Relaxed surfaces of Ba3NiRu2O9 (P63/mmc)

Miller indices refer to the conventional cell with roughly a = 5.7 Å, c = 14.1 Å. A slab's termination, or an adsorbate's site, needn't be the most stable one. Unless it was free, the lattice is the bulk crystal's, which may come from another functional.

A (10-10) slab (12 Ba, 4 Ni, 36 O and 8 Ru atoms), relaxed in r2SCAN:
60
Lattice="5.742 0 0 0 14.125 0 0 0 25.7454" pbc="T T F"
O 2.875 10.634 8.035
Ba 5.73 10.835 8.039
Ni 0.008 7.244 8.467
O 1.512 8.211 8.508
O 4.25 8.222 8.524
O 1.476 12.933 8.866
O 4.248 12.938 8.867
O 5.741 5.739 9.448
Ru 2.873 9.247 9.432
Ru 2.864 11.946 9.548
Ba 2.873 5.78 9.643
Ba 2.866 1.115 9.672
O 5.721 1.191 9.732
O 1.539 10.48 10.257
O 4.198 10.486 10.265
O 1.352 3.517 10.501
O 4.377 3.531 10.506
O 2.866 8.133 11.019
Ru 5.733 2.225 11.215
Ru 5.741 4.821 11.204
Ba 5.733 12.941 11.23
Ba 5.739 8.394 11.332
O 2.86 12.92 11.253
O 1.4 5.923 11.915
O 4.35 5.933 11.918
O 1.4 1.197 12.082
O 4.316 1.207 12.091
O 5.74 3.634 12.785
Ni 2.872 7.062 12.815
Ba 2.868 10.597 12.825
Ni 2.866 0 12.948
Ba 2.869 3.534 12.927
O 5.736 10.691 12.972
O 1.405 8.258 13.681
O 4.32 8.263 13.678
O 1.384 12.987 13.833
O 4.331 12.982 13.83
Ba 5.736 1.322 14.424
O 2.872 5.848 14.496
Ba 5.74 5.883 14.521
Ru 5.737 9.286 14.546
Ru 5.732 11.883 14.549
O 2.86 1.061 14.743
O 1.348 10.588 15.257
O 4.376 10.587 15.257
O 1.539 3.418 15.497
O 4.194 3.409 15.495
O 5.73 8.256 16.033
Ba 2.877 8.177 16.089
Ba 2.866 12.838 16.116
Ru 2.87 4.881 16.204
Ru 2.865 2.18 16.328
O 5.721 12.817 16.293
O 1.487 5.874 16.884
O 4.259 5.869 16.882
Ni 5.734 0.185 17.295
O 4.22 1.142 17.257
O 1.489 1.16 17.25
O 2.87 3.572 17.72
Ba 5.74 3.77 17.717

A (10-10) slab with H2O added as an adsorbate (12 Ba, 2 H, 4 Ni, 37 O and 8 Ru atoms), relaxed in r2SCAN with the first 17 atoms held:
63
Lattice="5.742 0 0 0 14.125 0 0 0 25.7454" pbc="T T F"
O 2.866 10.613 6.783
Ba 5.736 10.852 6.771
O 1.545 8.174 7.244
O 4.197 8.181 7.246
Ni 5.74 7.318 7.326
O 1.479 12.92 7.611
O 4.25 12.921 7.61
O 5.737 5.758 8.218
Ru 2.868 9.203 8.189
Ru 2.865 11.921 8.286
Ba 2.865 1.096 8.39
O 5.736 1.208 8.424
Ba 2.867 5.758 8.392
O 1.53 10.449 8.987
O 4.201 10.453 8.989
O 1.349 3.547 9.237
O 4.384 3.549 9.237
O 2.868 8.132 9.795
Ru 5.737 2.234 9.915
Ru 5.737 4.869 9.946
O 2.866 12.895 9.994
Ba 5.736 12.949 9.967
Ba 5.735 8.423 10.153
O 1.393 5.946 10.683
O 4.335 5.942 10.69
O 1.412 1.197 10.778
O 4.32 1.198 10.778
O 5.74 3.632 11.5
Ba 2.865 3.537 11.649
Ni 2.86 7.065 11.581
Ba 2.866 10.601 11.596
O 5.737 10.696 11.749
Ni 2.87 14.123 11.663
O 1.408 8.261 12.468
O 4.314 8.259 12.476
O 1.404 13.006 12.559
O 4.344 13.011 12.559
Ba 5.74 1.367 13.102
O 2.832 5.822 13.246
Ba 5.724 5.884 13.285
Ru 5.735 9.298 13.334
Ru 0.003 11.936 13.301
O 2.872 1.071 13.45
O 1.35 10.612 14.009
O 4.388 10.618 14.012
O 4.18 3.408 14.232
O 1.526 3.37 14.294
O 5.737 8.276 14.826
Ba 2.856 8.169 14.868
Ba 2.883 12.817 14.858
Ru 2.888 2.137 15.049
Ru 2.852 4.867 14.951
O 0.005 12.831 15.026
O 1.468 5.858 15.635
O 4.223 5.891 15.611
Ni 0.042 0.264 15.926
O 1.611 1.073 16.019
O 4.247 1.14 15.978
O 2.92 3.551 16.477
Ba 5.694 3.832 16.545
H 2.27 3.181 17.942
O 1.623 3.037 18.69
H 1.687 2.096 18.879

A (10-10) slab with H2O added as an adsorbate (12 Ba, 2 H, 4 Ni, 37 O and 8 Ru atoms), relaxed in r2SCAN with the first 17 atoms held:
63
Lattice="5.742 0 0 0 14.125 0 0 0 25.7454" pbc="T T F"
O 2.866 10.613 6.783
Ba 5.736 10.852 6.771
O 1.545 8.174 7.244
O 4.197 8.181 7.246
Ni 5.74 7.318 7.326
O 1.479 12.92 7.611
O 4.25 12.921 7.61
O 5.737 5.758 8.218
Ru 2.868 9.203 8.189
Ru 2.865 11.921 8.286
Ba 2.865 1.096 8.39
O 5.736 1.208 8.424
Ba 2.867 5.758 8.392
O 1.53 10.449 8.987
O 4.201 10.453 8.989
O 1.349 3.547 9.237
O 4.384 3.549 9.237
O 2.869 8.132 9.795
Ru 5.736 2.234 9.914
Ru 5.737 4.869 9.946
O 2.865 12.894 9.995
Ba 5.735 12.951 9.961
Ba 5.737 8.419 10.144
O 1.396 5.943 10.687
O 4.338 5.943 10.688
O 1.411 1.198 10.777
O 4.32 1.196 10.778
O 5.736 3.631 11.5
Ni 2.87 7.058 11.589
Ba 2.868 10.601 11.598
Ni 2.866 0 11.671
Ba 2.863 3.537 11.653
O 5.729 10.691 11.75
O 1.419 8.254 12.462
O 4.326 8.251 12.472
O 1.393 13.014 12.549
O 4.33 13.007 12.565
Ba 5.731 1.364 13.099
O 2.862 5.818 13.251
Ba 5.731 5.881 13.289
Ru 0.011 9.277 13.317
Ru 0.004 11.951 13.291
O 2.856 1.072 13.453
O 1.344 10.616 13.987
O 4.402 10.609 14.014
O 1.522 3.389 14.258
O 4.196 3.382 14.264
O 0.007 8.28 14.831
Ba 2.842 8.152 14.936
Ba 2.837 12.82 14.922
Ru 2.86 4.854 14.961
O 0 12.821 15.025
Ru 2.854 2.138 15.059
O 1.474 5.852 15.64
O 4.247 5.851 15.639
H 4.297 10.52 15.566
Ni 5.717 0.255 15.924
O 1.517 1.12 16.002
O 4.171 1.107 16.008
O 2.856 3.547 16.465
Ba 5.731 3.784 16.482
O 3.852 10.481 16.479
H 4.576 10.422 17.108

A (10-10) slab with NH3 added as an adsorbate (12 Ba, 3 H, 1 N, 4 Ni, 36 O and 8 Ru atoms), relaxed in r2SCAN with the first 17 atoms held:
64
Lattice="5.742 0 0 0 14.125 0 0 0 25.7454" pbc="T T F"
O 2.866 10.613 6.783
Ba 5.736 10.852 6.771
O 1.545 8.174 7.244
O 4.197 8.181 7.246
Ni 5.74 7.318 7.326
O 1.479 12.92 7.611
O 4.25 12.921 7.61
O 5.737 5.758 8.218
Ru 2.868 9.203 8.189
Ru 2.865 11.921 8.286
Ba 2.865 1.096 8.39
O 5.736 1.208 8.424
Ba 2.867 5.758 8.392
O 1.53 10.449 8.987
O 4.201 10.453 8.989
O 1.349 3.547 9.237
O 4.384 3.549 9.237
O 2.868 8.131 9.794
Ru 5.737 2.234 9.915
Ru 5.738 4.869 9.946
O 2.865 12.896 9.995
Ba 5.736 12.95 9.966
Ba 5.739 8.42 10.152
O 1.398 5.942 10.686
O 4.339 5.943 10.686
O 1.411 1.198 10.779
O 4.321 1.198 10.78
O 5.738 3.631 11.5
Ni 2.869 7.061 11.582
Ba 2.867 10.598 11.59
Ni 2.866 0 11.667
Ba 2.868 3.539 11.655
O 5.738 10.694 11.747
O 1.415 8.26 12.47
O 4.323 8.26 12.47
O 1.396 13.006 12.56
O 4.337 13.005 12.559
Ba 5.74 1.369 13.101
O 2.875 5.829 13.25
Ba 0.003 5.879 13.289
Ru 5.74 9.297 13.332
Ru 5.738 11.932 13.299
O 2.869 1.065 13.46
O 1.35 10.613 14.009
O 4.385 10.612 14.009
O 1.547 3.391 14.254
O 4.204 3.382 14.265
O 5.741 8.276 14.826
Ba 2.866 12.814 14.845
Ba 2.872 8.157 14.854
Ru 2.878 4.861 14.962
O 5.739 12.82 15.028
Ru 2.867 2.141 15.062
O 1.506 5.88 15.633
O 4.257 5.871 15.632
Ni 5.739 0.254 15.919
O 1.542 1.112 16.009
O 4.182 1.096 16.021
O 2.869 3.551 16.467
Ba 0.019 3.828 16.528
H 4.155 1.723 18.059
N 4.661 2.254 18.772
H 5.146 1.582 19.354
H 3.958 2.695 19.353

A (10-10) slab with NH3 added as an adsorbate (12 Ba, 3 H, 1 N, 4 Ni, 36 O and 8 Ru atoms), relaxed in r2SCAN with the first 17 atoms held:
64
Lattice="5.742 0 0 0 14.125 0 0 0 25.7454" pbc="T T F"
O 2.866 10.613 6.783
Ba 5.736 10.852 6.771
O 1.545 8.174 7.244
O 4.197 8.181 7.246
Ni 5.74 7.318 7.326
O 1.479 12.92 7.611
O 4.25 12.921 7.61
O 5.737 5.758 8.218
Ru 2.868 9.203 8.189
Ru 2.865 11.921 8.286
Ba 2.865 1.096 8.39
O 5.736 1.208 8.424
Ba 2.867 5.758 8.392
O 1.53 10.449 8.987
O 4.201 10.453 8.989
O 1.349 3.547 9.237
O 4.384 3.549 9.237
O 2.869 8.131 9.794
Ru 5.736 2.234 9.915
Ru 5.737 4.868 9.947
O 2.863 12.893 9.996
Ba 5.736 12.952 9.964
Ba 5.74 8.416 10.14
O 1.396 5.943 10.687
O 4.337 5.941 10.687
O 1.41 1.196 10.779
O 4.319 1.197 10.778
O 5.737 3.631 11.5
Ni 2.869 7.059 11.588
Ba 2.867 10.597 11.585
Ni 2.864 0 11.673
Ba 2.865 3.539 11.657
O 0.011 10.694 11.737
O 4.331 8.249 12.463
O 1.419 8.258 12.463
O 1.391 13.016 12.577
O 4.334 13.008 12.56
Ba 5.734 1.365 13.1
O 2.866 5.825 13.254
Ba 5.736 5.888 13.293
Ru 0.001 9.289 13.309
Ru 5.731 11.933 13.294
O 2.87 1.065 13.456
O 1.338 10.612 14.005
O 4.382 10.605 13.956
O 1.53 3.384 14.263
O 4.197 3.387 14.265
O 0.009 8.278 14.825
Ba 2.861 8.201 14.92
Ba 2.852 12.787 14.877
Ru 2.863 4.863 14.965
Ru 2.864 2.133 15.061
O 5.705 12.785 15.054
O 1.477 5.857 15.645
O 4.249 5.859 15.645
Ni 5.731 0.243 15.919
O 1.537 1.096 15.996
O 4.196 1.116 16.008
H 5.145 9.369 16.38
O 2.859 3.546 16.464
Ba 5.733 3.782 16.478
H 4.932 10.945 16.473
N 4.553 10.071 16.837
H 4.765 10.046 17.829

A (10-10) slab with NH3 added as an adsorbate (12 Ba, 3 H, 1 N, 4 Ni, 36 O and 8 Ru atoms), relaxed in r2SCAN with the first 17 atoms held:
64
Lattice="5.742 0 0 0 14.125 0 0 0 25.7454" pbc="T T F"
O 2.866 10.613 6.783
Ba 5.736 10.852 6.771
O 1.545 8.174 7.244
O 4.197 8.181 7.246
Ni 5.74 7.318 7.326
O 1.479 12.92 7.611
O 4.25 12.921 7.61
O 5.737 5.758 8.218
Ru 2.868 9.203 8.189
Ru 2.865 11.921 8.286
Ba 2.865 1.096 8.39
O 5.736 1.208 8.424
Ba 2.867 5.758 8.392
O 1.53 10.449 8.987
O 4.201 10.453 8.989
O 1.349 3.547 9.237
O 4.384 3.549 9.237
O 2.868 8.131 9.794
Ru 5.736 2.234 9.915
Ru 5.738 4.869 9.946
O 2.864 12.895 9.994
Ba 5.735 12.949 9.965
Ba 5.739 8.42 10.151
O 1.398 5.941 10.688
O 4.34 5.944 10.685
O 1.409 1.197 10.779
O 4.318 1.198 10.779
O 5.735 3.631 11.5
Ni 2.871 7.06 11.582
Ba 2.865 10.599 11.592
Ni 2.861 -0.001 11.665
Ba 2.866 3.538 11.653
O 5.735 10.692 11.747
O 1.415 8.257 12.472
O 4.323 8.258 12.47
O 1.39 13.004 12.554
O 4.331 13.005 12.559
Ba 5.732 1.363 13.1
O 2.886 5.826 13.25
Ba 0.005 5.88 13.288
Ru 5.738 9.295 13.333
Ru 5.733 11.931 13.298
O 2.852 1.064 13.458
O 1.347 10.613 14.008
O 4.383 10.611 14.009
O 1.544 3.4 14.242
O 4.202 3.366 14.279
O 5.738 8.275 14.827
Ba 2.857 12.816 14.85
Ba 2.873 8.158 14.855
Ru 2.877 4.86 14.962
O 5.738 12.823 15.024
Ru 2.843 2.141 15.058
O 1.506 5.88 15.629
O 4.261 5.859 15.637
Ni 5.709 0.254 15.921
O 1.493 1.142 16.001
O 4.129 1.057 16.025
O 2.847 3.551 16.466
Ba 0.012 3.809 16.525
H 4.114 1.729 18.013
N 4.423 2.375 18.744
H 3.605 2.933 18.959
H 4.642 1.827 19.567

A (10-10) slab (12 Ba, 4 Ni, 36 O and 8 Ru atoms), relaxed in r2SCAN with the first 17 atoms held:
60
Lattice="5.742 0 0 0 14.125 0 0 0 25.7454" pbc="T T F"
O 2.866 10.613 6.783
Ba 5.736 10.852 6.771
O 1.545 8.174 7.244
O 4.197 8.181 7.246
Ni 5.74 7.318 7.326
O 1.479 12.92 7.611
O 4.25 12.921 7.61
O 5.737 5.758 8.218
Ru 2.868 9.203 8.189
Ru 2.865 11.921 8.286
Ba 2.865 1.096 8.39
O 5.736 1.208 8.424
Ba 2.867 5.758 8.392
O 1.53 10.449 8.987
O 4.201 10.453 8.989
O 1.349 3.547 9.237
O 4.384 3.549 9.237
O 2.868 8.132 9.794
Ru 5.736 2.234 9.914
Ru 5.738 4.868 9.946
O 2.864 12.894 9.995
Ba 5.736 12.947 9.966
Ba 5.737 8.421 10.152
O 1.396 5.942 10.686
O 4.338 5.942 10.688
O 1.41 1.196 10.778
O 4.319 1.198 10.778
O 5.737 3.631 11.499
Ni 2.866 7.061 11.582
Ba 2.866 10.6 11.595
Ba 2.865 3.536 11.654
O 5.739 10.693 11.748
Ni 2.866 14.122 11.666
O 1.413 8.26 12.472
O 4.322 8.257 12.472
O 1.395 13.006 12.562
O 4.336 13.004 12.557
Ba 5.737 1.357 13.095
O 2.864 5.832 13.253
Ba 5.736 5.884 13.281
Ru 5.737 9.296 13.335
Ru 5.736 11.931 13.301
O 2.869 1.067 13.456
O 1.347 10.612 14.013
O 4.383 10.61 14.01
O 1.53 3.385 14.262
O 4.201 3.389 14.26
O 5.739 8.271 14.826
Ba 2.864 8.155 14.859
Ba 2.865 12.819 14.857
Ru 2.865 4.856 14.961
O 5.731 12.823 15.027
Ru 2.868 2.139 15.061
O 1.477 5.853 15.637
O 4.25 5.856 15.637
Ni 5.74 0.256 15.921
O 1.546 1.109 16.005
O 4.199 1.121 16.007
O 2.865 3.551 16.464
Ba 5.734 3.787 16.478
